Relaxed surfaces of Sc4In2O9 (P-3c1)

Miller indices refer to the conventional cell with roughly a = 5.4 Å, c = 14.6 Å. A slab's termination, or an adsorbate's site, needn't be the most stable one. Unless it was free, the lattice is the bulk crystal's, which may come from another functional.

A (0001) slab with F added as an adsorbate (1 F, 4 In, 18 O and 8 Sc atoms, net moment 1 μB), relaxed in r2SCAN with the first 21 atoms held:
31
Lattice="5.3818 0 0 -2.6909 4.6608 0 0 0 28.6767" pbc="T T F"
Sc 0 3.107 6.663
O 1.861 0.117 7.062
O 4.35 1.553 7.062
O 1.862 2.991 7.062
In 0 0 8.017
Sc 2.691 1.554 8.406
O 3.696 0.003 9.467
O 0.845 1.459 9.467
O 3.532 3.199 9.467
Sc 0 3.107 10.396
In 0 0 11.031
O -0.821 1.748 11.911
O 1.587 3.076 11.911
O -0.766 4.497 11.911
Sc 2.691 1.554 12.752
Sc 0 3.107 13.425
O 3.457 0.163 14.266
O 1.104 1.585 14.266
O 3.512 2.913 14.266
In 0 0 15.146
Sc 2.691 1.554 15.781
O -0.818 1.45 16.667
O 1.844 3.228 16.67
O -1.029 4.644 16.669
Sc -0.002 3.107 17.751
In 5.376 0.002 18.167
O 0.883 1.69 19.032
O -1.676 3.044 19.026
O 0.777 4.582 19.029
Sc 2.687 1.549 19.938
F 2.693 1.55 21.77

A (0001) slab (4 In, 18 O and 8 Sc atoms), relaxed in r2SCAN with the first 21 atoms held:
30
Lattice="5.3818 0 0 -2.6909 4.6608 0 0 0 28.6767" pbc="T T F"
Sc 0 3.107 6.663
O 1.861 0.117 7.062
O 4.35 1.553 7.062
O 1.862 2.991 7.062
In 0 0 8.017
Sc 2.691 1.554 8.406
O 3.696 0.003 9.467
O 0.845 1.459 9.467
O 3.532 3.199 9.467
Sc 0 3.107 10.396
In 0 0 11.031
O -0.821 1.748 11.911
O 1.587 3.076 11.911
O -0.766 4.497 11.911
Sc 2.691 1.554 12.752
Sc 0 3.107 13.425
O 3.457 0.163 14.266
O 1.104 1.585 14.266
O 3.512 2.913 14.266
In 0 0 15.146
Sc 2.691 1.554 15.781
O -0.84 1.463 16.709
O 1.843 3.202 16.709
O -1.004 4.656 16.709
Sc 0 3.107 17.777
In 5.381 0 18.159
O 0.827 1.669 19.119
O -1.66 3.11 19.118
O 0.831 4.542 19.119
Sc 2.691 1.553 19.516

A (0001) slab (4 In, 18 O and 8 Sc atoms), relaxed in HSE06+D4 with the first 21 atoms held:
30
Lattice="5.3818 0 0 -2.6909 4.6608 0 0 0 28.6767" pbc="T T F"
Sc 0 3.107 6.663
O 1.861 0.117 7.062
O 4.35 1.553 7.062
O 1.862 2.991 7.062
In 0 0 8.017
Sc 2.691 1.554 8.406
O 3.696 0.003 9.467
O 0.845 1.459 9.467
O 3.532 3.199 9.467
Sc 0 3.107 10.396
In 0 0 11.031
O -0.821 1.748 11.911
O 1.587 3.076 11.911
O -0.766 4.497 11.911
Sc 2.691 1.554 12.752
Sc 0 3.107 13.425
O 3.457 0.163 14.266
O 1.104 1.585 14.266
O 3.512 2.913 14.266
In 0 0 15.146
Sc 2.691 1.554 15.781
O 1.688 0.008 16.699
O 4.531 1.457 16.699
O 1.854 3.195 16.699
Sc 0 3.107 17.743
In 0 0 18.14
O 0.824 1.672 19.069
O -1.655 3.111 19.069
O 0.831 4.538 19.069
Sc 2.691 1.554 19.404

A (0001) slab with F added as an adsorbate (1 F, 4 In, 18 O and 8 Sc atoms, net moment 1 μB), relaxed in HSE06+D4 with the first 21 atoms held:
31
Lattice="5.3818 0 0 -2.6909 4.6608 0 0 0 28.6767" pbc="T T F"
Sc 0 3.107 6.663
O 1.861 0.117 7.062
O 4.35 1.553 7.062
O 1.862 2.991 7.062
In 0 0 8.017
Sc 2.691 1.554 8.406
O 3.696 0.003 9.467
O 0.845 1.459 9.467
O 3.532 3.199 9.467
Sc 0 3.107 10.396
In 0 0 11.031
O -0.821 1.748 11.911
O 1.587 3.076 11.911
O -0.766 4.497 11.911
Sc 2.691 1.554 12.752
Sc 0 3.107 13.425
O 3.457 0.163 14.266
O 1.104 1.585 14.266
O 3.512 2.913 14.266
In 0 0 15.146
Sc 2.691 1.554 15.781
O 1.809 3.186 16.644
O 1.645 0.004 16.701
O -0.817 1.423 16.668
Sc -0.053 3.126 17.667
In 2.648 4.521 18.139
O 0.986 1.602 18.957
O -1.616 2.976 18.996
O 0.823 4.491 19.042
Sc 2.887 1.472 19.911
F 2.856 1.506 21.74
